Relaxed point defects in HfP2S6 (P42/m)

Each is one defect in a periodic cell, named by the atoms that it adds and removes. Nearby atoms may have rearranged, and its site needn't be the most stable one. Unless it was free, the lattice is the bulk crystal's, which may come from another functional.

P in place of one S atom (Hf8P17S47, charge +3), loosely relaxed in r2SCAN+rVV10:
72
Lattice="-13.3493 0 0 0 -13.3493 0 -6.6746 -6.6746 9.5046" pbc="T T T"
P -4.437 -12.938 0.033
S -7.841 -12.106 0.019
S -5.571 -8.045 0.002
S -12.347 -7.916 0.018
P -8.986 -7.146 0.002
S -5.671 -1.196 0.046
P -9.057 -0.389 0.093
P -11.227 -13.071 0.23
S -4.676 -5.303 1.64
S -8.712 -8.159 1.708
S -2.032 -8.024 1.741
S -11.268 -5.277 1.658
S -8.691 -1.47 1.737
S -2.114 -1.425 1.715
S -4.618 -11.939 1.758
Hf -13.292 -13.703 2.076
P -12.171 -10.594 2.243
Hf -13.42 -6.477 2.264
Hf -6.674 -13.384 2.42
Hf -6.675 -6.736 2.416
S -14.257 -11.117 2.736
S -8.123 -11.343 3.038
S -8.066 -4.688 3.03
S -14.81 -4.53 3.039
S -11.781 -2.149 2.987
S -5.267 -15.429 3.056
S -5.26 -8.761 3.066
S -11.878 -8.584 3.158
S -11.609 -11.762 4.009
P -12.805 -15.656 4.72
S -14.275 -14.252 4.723
P -13.469 -10.992 4.721
S -7.921 -7.756 4.742
S -12.152 -5.635 4.685
P -13.73 -4.368 4.733
P -6.301 -15.683 4.76
S -7.913 -14.447 4.768
S -5.484 -12.322 4.752
P -7.103 -11.095 4.761
P -6.32 -8.996 4.756
S -14.664 -7.754 4.82
S -5.425 -5.655 4.792
P -7.053 -4.439 4.751
P -13.004 -8.827 4.932
S -14.499 -11.465 6.314
S -11.766 -15.457 6.419
S -8.121 -4.693 6.433
S -14.779 -4.561 6.435
S -5.269 -15.443 6.465
S -8.137 -11.357 6.458
S -5.28 -8.76 6.458
S -11.94 -8.627 6.569
Hf -6.678 -13.395 7.071
Hf -6.66 -6.696 7.097
Hf -13.359 -13.672 7.319
Hf -13.466 -6.595 7.261
S -11.396 -12.061 7.721
S -17.956 -12.011 7.749
S -11.378 -18.567 7.844
S -15.457 -14.931 7.825
S -8.693 -14.813 7.816
S -8.735 -8.121 7.793
S -15.493 -8.031 7.839
S -18.098 -18.622 8.042
S -14.413 -12.229 9.429
S -7.683 -18.873 9.468
P -8.954 -13.74 9.481
P -17.743 -13.019 9.466
P -11.082 -13.042 9.468
S -7.767 -12.085 9.5
S -18.978 -8.142 9.463
P -9.013 -7.077 9.467

P in place of one S atom (Hf8P17S47, charge -1), relaxed in r2SCAN+rVV10:
72
Lattice="-13.3493 0 0 0 -13.3493 0 -6.6746 -6.6746 9.5046" pbc="T T T"
P -11.066 -12.976 0.003
P -4.391 -12.971 0.002
S -7.728 -12.113 -0.001
P -12.396 -7.981 0
S -5.638 -7.906 0.001
P -11.147 -6.351 0.002
P -4.407 -6.293 0.003
S -1.132 -5.406 0
S -12.295 -1.236 0.002
S -5.618 -1.231 0
S -11.308 -11.947 1.71
S -4.629 -11.943 1.709
S -8.718 -8.076 1.697
S -2.095 -8.071 1.707
S -4.657 -5.263 1.709
S -11.321 -5.238 1.691
S -8.71 -1.406 1.704
S -2.034 -1.408 1.699
Hf -13.318 -6.704 2.291
Hf -13.348 -13.35 2.388
Hf -6.672 -13.347 2.396
Hf -6.697 -6.683 2.356
S -11.966 -8.754 3.02
S -5.278 -8.716 3.042
S -14.741 -4.638 3.027
S -8.09 -4.636 3.043
S -11.939 -15.384 3.058
S -5.25 -15.384 3.055
S -14.765 -11.318 3.056
S -8.091 -11.317 3.063
S -14.591 -14.41 4.746
S -7.905 -14.411 4.735
S -5.436 -12.299 4.73
P -12.971 -8.96 4.746
P -6.307 -8.968 4.748
P -13.728 -4.407 4.735
P -7.054 -4.391 4.744
P -12.983 -15.643 4.758
P -6.295 -15.634 4.757
S -12.124 -12.301 4.751
P -13.729 -11.066 4.761
P -7.052 -11.081 4.77
S -14.581 -7.738 4.766
S -7.915 -7.735 4.755
S -12.113 -5.626 4.777
S -5.448 -5.625 4.76
S -11.928 -8.71 6.45
S -5.267 -8.708 6.449
S -14.769 -4.644 6.442
S -8.094 -4.642 6.448
S -11.958 -15.391 6.465
S -5.292 -15.428 6.484
S -14.768 -11.309 6.461
S -8.066 -11.312 6.477
Hf -13.372 -13.353 7.15
Hf -13.347 -6.672 7.109
Hf -6.674 -6.672 7.117
Hf -6.641 -13.377 7.213
S -17.987 -18.619 7.803
S -11.31 -18.614 7.802
S -15.398 -14.746 7.801
S -8.776 -14.739 7.788
S -17.997 -11.912 7.818
S -11.337 -11.932 7.805
S -15.391 -8.076 7.795
S -8.714 -8.079 7.798
S -7.727 -18.784 9.503
P -15.68 -13.696 9.503
P -8.987 -13.721 9.502
S -14.392 -12.116 9.503
P -15.629 -7.049 9.503
P -8.955 -7.044 9.502

P in place of one S atom (Hf8P17S47, charge +2, atomic moments summing to 0.6 μB), loosely relaxed in r2SCAN+rVV10:
72
Lattice="-13.3493 0 0 0 -13.3493 0 -6.6746 -6.6746 9.5046" pbc="T T T"
S -7.764 -12.056 0.034
P -8.971 -7.097 0.032
P -2.251 -7.128 0.01
P -4.369 -6.415 0.011
S -1.081 -5.471 0.015
S -5.587 -8.049 0.067
S -12.316 -1.229 0.056
P -8.969 -0.317 0.072
P -11.133 -12.922 0.18
S -4.636 -11.961 1.715
P -11.807 -11.402 1.69
S -8.697 -8.103 1.744
S -1.97 -8.141 1.723
S -4.623 -5.342 1.691
S -11.307 -5.221 1.669
S -2.208 -1.495 1.681
S -8.751 -1.373 1.76
Hf -13.543 -13.489 2.222
Hf -6.685 -13.338 2.434
Hf -6.639 -6.742 2.424
Hf -13.364 -6.596 2.361
S -12.012 -2.088 2.948
S -5.293 -15.405 3.049
S -14.784 -11.304 3.019
S -8.035 -4.681 3.029
S -14.798 -4.6 3.043
S -8.071 -11.277 3.076
S -5.201 -8.734 3.141
S -11.771 -8.498 3.087
S -11.688 -12.079 3.799
P -13.459 -11.027 4.493
P -12.925 -15.627 4.728
P -12.877 -8.865 4.717
S -14.567 -7.76 4.739
P -6.312 -15.65 4.763
S -7.914 -14.407 4.777
S -14.425 -14.264 4.805
S -5.444 -12.307 4.759
P -7.049 -11.07 4.799
P -6.279 -8.962 4.818
S -7.892 -7.738 4.768
S -12.156 -5.573 4.757
P -13.774 -4.361 4.753
P -7.054 -4.414 4.76
S -5.425 -5.617 4.858
S -14.157 -11.402 6.342
S -11.804 -15.409 6.384
S -8.151 -4.654 6.435
S -14.829 -4.614 6.444
S -5.261 -15.418 6.458
S -8.085 -11.337 6.494
S -11.964 -8.691 6.488
S -5.283 -8.684 6.547
Hf -6.655 -13.377 7.139
Hf -13.402 -6.638 7.132
Hf -6.728 -6.648 7.146
Hf -13.36 -13.627 7.308
S -11.38 -18.581 7.811
S -8.675 -14.831 7.814
S -11.326 -12.109 7.78
S -17.929 -11.98 7.762
S -8.736 -8.15 7.778
S -15.514 -7.979 7.834
S -15.445 -14.903 7.873
S -18.155 -18.434 8.079
S -14.376 -12.197 9.441
P -11.16 -19.647 9.495
S -7.84 -18.869 9.503
S -18.968 -14.574 9.503
P -17.733 -12.97 9.496
S -12.397 -7.897 9.495
P -9.079 -7.131 9.461

S in place of one Hf atom (Hf7P16S49, charge +2), loosely relaxed in r2SCAN+rVV10:
72
Lattice="-13.3493 0 0 0 -13.3493 0 -6.6746 -6.6746 9.5046" pbc="T T T"
S -7.803 -12.188 0.026
P -2.31 -6.994 0.045
P -11.098 -6.2 0.048
P -4.417 -6.223 0.019
S -1.09 -5.377 0.009
S -5.56 -1.245 0.025
S -12.319 -7.82 0.068
P -9.001 -6.968 0.067
P -8.995 -0.477 0.063
S -7.765 -5.364 0.167
S -1.621 -14.253 1.541
S -11.875 -12.043 1.486
S -8.775 -8.072 1.733
S -11.338 -5.143 1.739
S -8.697 -1.528 1.747
S -4.561 -12.058 1.784
S -2.06 -7.998 1.765
S -4.692 -5.246 1.753
Hf -6.64 -13.454 2.388
Hf -6.699 -6.745 2.356
Hf -13.371 -6.568 2.41
S -5.314 -8.844 2.785
S -13.231 -13.171 2.957
S -8.128 -11.478 3.033
S -11.973 -15.166 3.085
S -14.679 -11.264 3.104
S -11.964 -8.634 3.066
S -14.785 -4.509 3.057
S -5.257 -15.524 3.155
S -8.237 -4.799 3.416
P -6.192 -9.15 4.553
S -5.444 -12.431 4.742
P -7.046 -11.198 4.698
S -7.776 -7.888 4.719
P -12.994 -15.554 4.806
S -7.922 -14.521 4.825
P -13.733 -10.909 4.848
P -12.958 -8.825 4.791
S -14.603 -7.643 4.803
S -5.343 -5.72 4.765
S -12.15 -5.528 4.771
P -13.762 -4.308 4.77
P -6.269 -15.654 4.884
S -14.609 -14.305 4.882
S -12.079 -12.167 4.87
P -6.915 -4.474 4.862
S -5.004 -8.941 6.16
S -8.049 -11.301 6.433
S -14.791 -17.891 6.484
S -11.93 -15.315 6.486
S -14.758 -11.201 6.54
S -11.912 -8.573 6.48
S -8.303 -5.072 6.537
S -5.276 -15.434 6.6
Hf -6.451 -7.075 6.97
Hf -13.358 -13.286 7.183
Hf -6.687 -13.342 7.205
Hf -13.437 -6.624 7.164
S -17.951 -18.788 7.765
S -15.419 -14.644 7.849
S -18.017 -11.885 7.823
S -8.705 -8.181 7.761
S -15.392 -8.137 7.838
S -11.446 -18.494 7.881
S -8.748 -14.723 7.852
S -11.349 -11.809 7.852
S -7.776 -18.469 8.622
S -18.92 -8.245 9.138
P -8.887 -6.884 9.269
P -17.879 -19.926 9.435
P -11.071 -19.615 9.499
S -12.332 -14.505 9.458

S in place of one Hf atom (Hf7P16S49, charge +4), loosely relaxed in r2SCAN+rVV10:
72
Lattice="-13.3493 0 0 0 -13.3493 0 -6.6746 -6.6746 9.5046" pbc="T T T"
S -7.731 -12.083 0.037
S -12.311 -7.946 0.015
P -8.983 -7.111 0.047
P -2.281 -7.084 0.041
P -11.082 -6.334 0.047
P -4.362 -6.28 0.038
S -7.773 -5.469 0.02
S -5.45 -1.123 0.028
P -8.859 -0.389 0.04
P -2.117 -0.28 0.03
P -4.295 -12.81 0.08
S -5.614 -7.883 0.113
S -1.046 -5.477 0.069
S -12.371 -12.491 1.034
S -1.667 -1.466 1.562
S -2.063 -8.142 1.736
S -4.631 -5.175 1.687
S -8.853 -14.568 1.839
S -4.617 -11.797 1.773
S -8.674 -8.103 1.762
S -11.324 -5.318 1.758
Hf -6.699 -6.542 2.322
Hf -6.657 -13.246 2.44
Hf -13.364 -6.745 2.394
S -8.17 -4.516 2.926
S -11.981 -8.846 3.025
S -5.249 -15.277 3.05
S -14.761 -4.677 3.095
S -12.066 -15.328 3.198
S -8.12 -11.229 3.155
S -5.142 -8.558 3.241
S -13.684 -13.502 3.275
S -14.937 -11.541 3.274
S -5.563 -5.492 4.609
P -7.159 -4.222 4.621
P -6.306 -15.515 4.74
P -6.4 -8.939 4.721
S -7.913 -14.288 4.77
S -12.22 -12.408 4.829
S -5.422 -12.215 4.783
P -12.953 -8.972 4.766
S -14.561 -7.756 4.79
S -7.985 -7.7 4.751
S -12.083 -5.65 4.821
P -13.754 -4.509 4.807
P -12.975 -15.782 4.923
S -14.7 -14.491 4.944
P -7.073 -11.075 4.855
P -13.793 -11.046 4.9
S -4.905 -8.392 6.29
S -8.236 -4.512 6.317
S -5.295 -15.387 6.465
S -11.879 -8.755 6.451
S -14.761 -4.748 6.522
S -12.004 -15.468 6.627
S -14.744 -11.285 6.635
S -8.019 -11.206 6.603
Hf -6.76 -6.449 6.792
Hf -6.68 -13.354 7.22
Hf -13.193 -6.665 7.171
Hf -13.353 -13.362 7.308
S -17.893 -18.593 7.501
S -8.743 -7.838 7.725
S -8.732 -14.764 7.823
S -17.96 -11.973 7.84
S -11.313 -11.944 7.819
S -11.225 -18.511 7.851
S -15.338 -14.901 7.897
S -15.185 -8.197 7.94
S -18.792 -8.354 8.359
P -17.761 -6.551 8.967
S -7.312 -18.656 9.348

S in place of one Hf atom (Hf7P16S49, charge -2), loosely relaxed in r2SCAN+rVV10:
72
Lattice="-13.3493 0 0 0 -13.3493 0 -6.6746 -6.6746 9.5046" pbc="T T T"
S -7.838 -12.101 0.001
P -11.069 -6.268 0.006
S -1.06 -5.438 0.046
P -2.331 -0.502 0.019
S -5.623 -7.886 0.064
P -2.257 -7.069 0.061
P -4.358 -6.304 0.133
S -2.236 -1.573 1.621
S -8.742 -1.447 1.638
S -4.664 -11.989 1.701
S -8.742 -8.073 1.667
S -11.305 -5.22 1.7
S -11.3 -12.144 1.806
S -1.97 -8.096 1.765
S -4.573 -5.35 1.88
Hf -6.714 -13.365 2.318
Hf -6.702 -6.684 2.385
Hf -13.342 -6.598 2.449
S -13.03 -13.015 2.51
S -14.29 -11.432 2.86
S -5.291 -15.378 3.03
S -8.141 -11.345 3.033
S -5.345 -8.773 3.015
S -8.094 -4.616 2.98
S -11.895 -8.639 3.104
S -14.689 -4.549 3.084
S -11.625 -15.585 3.2
P -6.34 -15.634 4.719
S -7.955 -14.419 4.744
P -7.12 -11.093 4.745
P -6.377 -8.983 4.722
S -14.599 -7.699 4.75
S -7.983 -7.743 4.689
P -7.115 -4.381 4.714
P -12.772 -15.579 4.768
S -5.492 -12.296 4.752
P -13.556 -11.06 4.824
P -12.971 -8.908 4.785
S -12.126 -5.63 4.79
S -5.535 -5.649 4.775
P -13.66 -4.288 4.809
S -14.398 -14.38 4.925
S -11.858 -12.011 5.194
S -14.869 -11.34 6.307
S -5.302 -15.396 6.431
S -5.364 -8.72 6.417
S -8.179 -4.601 6.39
S -8.146 -11.361 6.453
S -11.988 -8.65 6.512
S -14.783 -4.588 6.46
S -11.845 -15.352 6.566
Hf -6.679 -13.359 7.135
Hf -13.279 -13.327 7.126
Hf -6.827 -6.676 7.139
Hf -13.407 -6.62 7.141
S -8.791 -8.155 7.745
S -15.457 -8.059 7.744
S -11.4 -18.582 7.829
S -15.399 -14.675 7.758
S -18.023 -11.911 7.802
S -18.117 -18.528 7.866
S -8.7 -14.771 7.856
S -11.279 -11.881 7.989
S -7.947 -18.816 9.224
S -19.002 -8.008 9.279
P -17.87 -19.75 9.428
P -11.079 -19.694 9.478
S -18.947 -14.568 9.493
P -15.638 -13.689 9.479
S -14.383 -12.096 9.499
S -12.418 -7.883 9.492
P -15.723 -7.057 9.462

S in place of one Hf atom (Hf7P16S49, charge -4), loosely relaxed in r2SCAN+rVV10:
72
Lattice="-13.3493 0 0 0 -13.3493 0 -6.6746 -6.6746 9.5046" pbc="T T T"
P -11.115 -12.703 0.028
P -8.966 -7.067 0.047
P -11.067 -6.305 0.044
S -1.043 -5.453 0.041
S -5.595 -7.919 0.057
P -2.244 -7.076 0.056
P -4.348 -6.316 0.069
S -7.695 -5.486 0.068
S -2.371 -1.881 1.39
S -10.986 -11.536 1.559
S -8.788 -1.317 1.646
S -4.582 -12.079 1.665
S -1.98 -8.125 1.75
S -11.32 -5.262 1.741
S -8.736 -8.09 1.758
S -4.578 -5.322 1.797
Hf -6.71 -13.345 2.273
Hf -6.671 -6.695 2.399
S -13.708 -13.016 2.47
Hf -13.347 -6.654 2.49
S -5.298 -15.374 2.997
S -8.069 -11.303 3.049
S -5.239 -8.745 3.049
S -8.074 -4.611 2.986
S -11.972 -8.726 3.094
S -14.726 -4.623 3.115
S -11.774 -2.2 3.127
S -14.835 -11.574 3.189
P -12.823 -15.581 4.742
P -6.324 -15.609 4.7
S -7.932 -14.388 4.747
P -7.02 -11.078 4.744
S -7.882 -7.734 4.676
S -5.485 -5.602 4.729
P -7.086 -4.357 4.715
S -5.407 -12.296 4.759
P -12.988 -8.983 4.822
P -6.272 -8.967 4.762
S -14.595 -7.728 4.78
S -12.127 -5.652 4.779
P -13.665 -4.309 4.818
P -13.706 -11.093 4.894
S -12.037 -12.165 5.04
S -14.521 -14.505 5.078
S -5.256 -15.365 6.393
S -8.066 -11.352 6.446
S -8.135 -4.597 6.399
S -11.808 -15.363 6.498
S -5.286 -8.701 6.473
S -11.918 -8.621 6.486
S -14.76 -4.605 6.483
S -14.754 -11.246 6.614
Hf -13.317 -13.388 7.122
Hf -6.648 -13.359 7.133
Hf -13.397 -6.652 7.145
Hf -6.725 -6.625 7.2
S -8.699 -8.216 7.623
S -11.378 -18.61 7.813
S -18.084 -18.444 7.755
S -8.669 -14.778 7.848
S -15.403 -14.742 7.835
S -17.993 -11.933 7.844
S -15.461 -7.986 7.769
S -11.258 -11.952 7.89
S -8.033 -18.889 9.171
P -11.065 -19.779 9.424
S -18.9 -7.727 9.355
P -9.029 -7.324 9.407
S -14.373 -18.739 9.492
S -18.937 -14.605 9.498
S -12.449 -7.927 9.469
P -15.74 -6.906 9.454

S in place of one Hf atom (Hf7P16S49, charge -6), loosely relaxed in r2SCAN+rVV10:
72
Lattice="-13.3493 0 0 0 -13.3493 0 -6.6746 -6.6746 9.5046" pbc="T T T"
P -11.092 -12.703 0.036
P -11.053 -6.332 0.03
P -8.977 -7.059 0.101
S -7.784 -5.429 0.142
S -5.599 -7.719 0.218
P -4.258 -6.094 0.361
S -2.401 -1.797 1.467
S -4.6 -12.044 1.608
S -10.884 -11.557 1.574
S -1.939 -8.344 1.567
S -8.771 -1.316 1.587
S -11.419 -5.309 1.709
S -8.799 -8.067 1.818
S -5.066 -4.941 1.889
Hf -6.707 -13.336 2.262
Hf -13.508 -6.773 2.288
S -13.659 -12.887 2.446
Hf -6.74 -6.617 2.431
S -5.298 -15.344 2.912
S -12.035 -8.765 3.027
S -14.706 -4.618 2.997
S -8.05 -11.287 3.056
S -5.26 -8.67 3.067
S -8.275 -4.616 3.122
S -11.679 -15.534 3.276
S -14.895 -11.643 3.34
P -6.269 -15.607 4.644
S -7.852 -14.348 4.618
S -5.335 -12.255 4.682
P -6.972 -11.082 4.744
S -14.656 -7.757 4.692
P -13.688 -4.318 4.743
P -7.141 -4.348 4.746
P -13.037 -8.991 4.76
P -6.275 -8.957 4.776
S -7.913 -7.765 4.753
S -12.175 -5.674 4.77
S -5.561 -5.625 4.831
P -12.801 -15.579 4.852
P -13.705 -11.121 4.973
S -14.459 -14.462 5.147
S -12.005 -12.137 5.138
S -5.046 -15.347 6.218
S -11.948 -8.599 6.412
S -14.85 -4.639 6.37
S -7.986 -11.4 6.452
S -5.28 -8.702 6.489
S -8.151 -4.635 6.451
S -11.824 -15.388 6.647
S -14.716 -11.216 6.709
Hf -6.549 -13.438 7.119
Hf -13.407 -6.62 7.06
Hf -6.742 -6.632 7.197
Hf -13.217 -13.316 7.307
S -8.171 -15.11 7.667
S -8.689 -8.262 7.691
S -15.466 -7.96 7.71
S -11.366 -18.628 7.751
S -18.112 -18.427 7.788
S -17.918 -11.945 7.841
S -15.328 -14.744 7.917
S -11.276 -11.848 8.048
S -8.056 -18.882 9.166
P -9.042 -14.039 9.27
P -11.078 -19.767 9.384
S -14.373 -18.718 9.433
S -18.833 -14.682 9.432
S -7.749 -12.386 9.404
S -12.458 -7.913 9.412
S -18.897 -7.712 9.404
P -9.046 -7.309 9.434
P -15.725 -6.893 9.405

S in place of one Hf atom (Hf7P16S49, charge +3, atomic moments summing to 0.7 μB), loosely relaxed in r2SCAN+rVV10:
72
Lattice="-13.3493 0 0 0 -13.3493 0 -6.6746 -6.6746 9.5046" pbc="T T T"
P -4.452 -12.957 0.016
S -7.866 -12.221 0.018
P -9.008 -7.008 0.048
P -2.301 -7.003 0.039
P -11.094 -6.214 0.044
P -4.411 -6.243 0.031
S -1.086 -5.382 0.006
S -5.603 -1.26 0.029
S -12.321 -7.828 0.066
S -7.757 -5.413 0.127
P -9.023 -0.534 0.056
S -1.482 -14.168 1.365
S -11.669 -11.992 1.572
S -8.757 -8.117 1.705
S -11.328 -5.148 1.729
S -8.707 -1.572 1.74
S -4.518 -12.127 1.832
S -2.047 -8.007 1.759
S -4.694 -5.255 1.757
Hf -6.692 -6.777 2.344
Hf -6.674 -13.47 2.412
Hf -13.36 -6.57 2.395
S -5.244 -8.826 2.879
S -8.103 -11.448 3.025
S -14.75 -4.49 3.038
S -13.033 -13.127 3.086
S -14.57 -11.309 3.11
S -11.937 -8.63 3.066
S -5.26 -15.516 3.16
S -11.806 -15.159 3.194
S -8.245 -4.801 3.332
P -6.207 -9.136 4.603
P -7.049 -11.193 4.714
S -7.799 -7.873 4.673
P -12.935 -15.579 4.839
S -7.942 -14.494 4.791
S -14.526 -14.284 4.848
S -5.447 -12.426 4.762
P -12.926 -8.811 4.79
S -14.599 -7.67 4.801
S -5.375 -5.674 4.781
S -12.144 -5.551 4.779
P -6.963 -4.445 4.801
P -13.744 -4.321 4.763
P -6.3 -15.643 4.869
S -12.004 -12.184 4.873
P -13.689 -10.896 4.876
S -5.08 -8.887 6.264
S -8.071 -11.311 6.435
S -8.411 -5.025 6.426
S -11.904 -8.56 6.492
S -14.798 -4.551 6.464
S -5.333 -15.469 6.604
S -11.944 -15.353 6.564
S -14.718 -11.211 6.55
Hf -6.549 -6.979 6.915
Hf -13.379 -13.333 7.236
Hf -6.686 -13.336 7.21
Hf -13.479 -6.644 7.16
S -8.757 -8.172 7.658
S -15.44 -14.684 7.825
S -8.749 -14.723 7.841
S -18.003 -11.9 7.817
S -15.429 -8.173 7.821
S -17.957 -5.468 7.763
S -11.523 -18.467 7.943
S -11.384 -11.81 7.872
S -7.882 -18.412 8.498
P -8.942 -6.86 9.138
S -19.156 -8.111 9.247
P -17.891 -19.878 9.477
S -12.311 -14.541 9.499

S in place of one Hf atom (Hf7P16S49, charge +1, atomic moments summing to 0.7 μB), loosely relaxed in r2SCAN+rVV10:
72
Lattice="-13.3493 0 0 0 -13.3493 0 -6.6746 -6.6746 9.5046" pbc="T T T"
P -4.365 -12.954 0.03
S -7.779 -12.161 0.014
S -12.31 -7.852 0.033
P -8.999 -7.006 0.03
P -2.293 -7.028 0.019
P -4.395 -6.257 0.021
P -11.095 -6.23 0.014
S -7.748 -5.408 0.048
S -1.08 -5.407 0.003
S -5.573 -1.233 0.028
P -8.994 -0.435 0.031
S -11.763 -12.135 1.641
S -1.688 -14.442 1.691
S -8.769 -8.053 1.724
S -2.046 -8.042 1.737
S -4.644 -5.264 1.743
S -11.335 -5.186 1.714
S -8.707 -1.483 1.717
S -4.618 -11.969 1.757
Hf -6.666 -13.399 2.379
Hf -6.686 -6.705 2.35
Hf -13.355 -6.626 2.389
S -13.258 -13.283 2.936
S -5.34 -8.802 2.888
S -8.162 -11.414 3.022
S -5.212 -15.404 3.095
S -11.962 -15.217 3.108
S -14.693 -11.328 3.094
S -11.954 -8.689 3.052
S -14.75 -4.562 3.056
S -8.078 -4.636 3.089
P -6.306 -9.046 4.624
S -5.488 -12.33 4.747
P -7.116 -11.123 4.709
S -7.883 -7.772 4.717
P -12.976 -15.613 4.834
P -6.265 -15.645 4.79
S -7.906 -14.469 4.758
P -13.736 -10.975 4.825
P -12.954 -8.888 4.779
S -14.579 -7.683 4.784
S -5.394 -5.672 4.753
S -12.113 -5.579 4.767
P -13.729 -4.367 4.771
P -6.98 -4.415 4.754
S -14.606 -14.386 4.91
S -12.086 -12.22 4.906
S -5.195 -8.829 6.274
S -8.127 -11.314 6.434
S -8.167 -4.799 6.373
S -11.923 -15.367 6.516
S -5.289 -15.411 6.526
S -14.77 -11.239 6.519
S -11.902 -8.641 6.467
S -14.761 -4.603 6.479
Hf -6.595 -6.845 7.036
Hf -6.696 -13.333 7.145
Hf -13.361 -13.315 7.184
Hf -13.371 -6.655 7.169
S -11.34 -18.579 7.847
S -15.415 -14.718 7.837
S -8.726 -14.748 7.825
S -18.019 -11.899 7.799
S -11.339 -11.855 7.848
S -15.392 -8.102 7.81
S -8.723 -8.115 7.826
S -18.001 -18.665 7.853
S -7.708 -18.623 9.081
S -18.923 -8.183 9.165
P -8.86 -6.91 9.429
P -17.873 -19.886 9.452
S -12.319 -14.534 9.486

S in place of one Hf atom (Hf7P16S49, charge -1, atomic moments summing to 0.7 μB), loosely relaxed in r2SCAN+rVV10:
72
Lattice="-13.3493 0 0 0 -13.3493 0 -6.6746 -6.6746 9.5046" pbc="T T T"
P -4.394 -12.995 -0.001
S -7.812 -12.102 0.004
S -5.629 -7.891 0.041
P -2.272 -7.056 0.048
S -1.067 -5.429 0.032
P -4.377 -6.297 0.108
P -2.3 -0.458 0.059
S -4.67 -11.958 1.712
S -8.747 -8.079 1.657
S -11.303 -5.217 1.692
S -8.738 -1.443 1.653
S -2.175 -1.44 1.732
S -11.352 -12.133 1.803
S -1.992 -8.081 1.756
S -4.599 -5.337 1.852
Hf -6.708 -13.358 2.347
Hf -6.714 -6.688 2.378
Hf -13.337 -6.61 2.419
S -13.107 -13.05 2.48
S -14.334 -11.403 2.883
S -5.297 -15.383 3.042
S -8.158 -11.345 3.034
S -5.359 -8.769 3.008
S -8.096 -4.622 2.996
S -11.892 -8.655 3.079
S -14.701 -4.57 3.074
S -11.676 -15.532 3.156
P -12.797 -15.591 4.747
P -6.345 -15.636 4.735
S -7.959 -14.418 4.744
P -7.137 -11.086 4.747
P -6.388 -8.979 4.718
S -14.582 -7.716 4.749
S -7.992 -7.739 4.71
P -7.107 -4.392 4.727
S -5.508 -12.291 4.75
P -13.548 -11.063 4.82
P -12.947 -8.91 4.77
S -12.113 -5.628 4.78
S -5.517 -5.648 4.788
P -13.665 -4.313 4.788
S -14.428 -14.385 4.892
S -11.873 -12.098 5.109
S -14.835 -11.339 6.319
S -5.312 -15.394 6.447
S -5.355 -8.724 6.408
S -8.172 -4.618 6.405
S -11.867 -15.364 6.542
S -8.16 -11.347 6.455
S -11.952 -8.67 6.494
S -14.753 -4.594 6.464
Hf -13.289 -13.344 7.131
Hf -6.695 -13.348 7.134
Hf -6.809 -6.693 7.136
Hf -13.374 -6.631 7.138
S -15.439 -8.052 7.749
S -11.356 -18.595 7.826
S -8.717 -14.762 7.846
S -15.41 -14.686 7.752
S -18.025 -11.909 7.791
S -8.764 -8.171 7.822
S -18.117 -18.543 7.9
S -11.303 -11.871 7.962
S -7.864 -18.801 9.27
S -18.975 -8.047 9.291
P -17.85 -19.786 9.444
S -18.963 -14.558 9.501
P -15.645 -13.69 9.471
P -17.75 -12.939 9.499
S -14.395 -12.095 9.489
S -12.375 -7.883 9.499
P -15.689 -7.058 9.474

S in place of one Hf atom (Hf7P16S49, charge -3, atomic moments summing to 0.6 μB), loosely relaxed in r2SCAN+rVV10:
72
Lattice="-13.3493 0 0 0 -13.3493 0 -6.6746 -6.6746 9.5046" pbc="T T T"
P -11.141 -12.811 0.002
S -12.274 -7.938 0.018
P -8.966 -7.085 0.042
P -2.25 -7.085 0.043
P -11.066 -6.319 0.044
S -7.699 -5.5 0.047
S -1.048 -5.459 0.029
S -5.599 -7.936 0.053
P -4.355 -6.332 0.078
S -11.108 -11.69 1.597
S -2.272 -1.635 1.553
S -4.628 -12.002 1.672
S -8.731 -8.111 1.749
S -1.985 -8.119 1.744
S -11.311 -5.266 1.734
S -8.772 -1.346 1.659
S -4.574 -5.342 1.806
Hf -6.703 -13.351 2.289
Hf -6.674 -6.701 2.394
S -13.539 -12.908 2.461
Hf -13.347 -6.65 2.466
S -5.27 -15.363 3.013
S -8.089 -11.321 3.048
S -5.265 -8.759 3.045
S -8.047 -4.604 2.955
S -14.634 -11.396 3.055
S -11.959 -8.72 3.111
S -14.731 -4.62 3.088
S -11.786 -2.196 3.116
P -12.843 -15.589 4.728
P -6.309 -15.62 4.707
S -7.923 -14.404 4.742
P -7.047 -11.085 4.745
S -7.903 -7.737 4.705
S -5.484 -5.628 4.726
P -7.073 -4.369 4.694
S -5.429 -12.297 4.766
P -6.297 -8.978 4.755
P -12.984 -8.948 4.831
S -14.606 -7.726 4.771
S -12.14 -5.649 4.78
P -13.685 -4.316 4.799
P -13.644 -11.071 4.926
S -14.523 -14.484 5.025
S -11.998 -12.153 5.082
S -5.266 -15.384 6.416
S -8.141 -4.605 6.362
S -11.839 -15.378 6.494
S -8.087 -11.355 6.45
S -14.82 -11.318 6.529
S -5.304 -8.723 6.463
S -11.942 -8.637 6.511
S -14.784 -4.609 6.464
Hf -13.316 -13.411 7.138
Hf -6.66 -13.365 7.129
Hf -13.407 -6.631 7.155
Hf -6.744 -6.648 7.164
S -8.721 -8.201 7.722
S -11.383 -18.596 7.806
S -18.072 -18.503 7.754
S -15.412 -14.763 7.834
S -8.678 -14.788 7.837
S -17.989 -11.958 7.837
S -15.438 -8.029 7.779
S -11.283 -11.953 7.909
S -8.004 -18.803 9.145
S -18.941 -7.803 9.327
P -11.064 -19.717 9.45
S -14.417 -18.751 9.489
S -12.413 -7.898 9.489
P -9 -7.206 9.465
P -15.737 -6.958 9.462
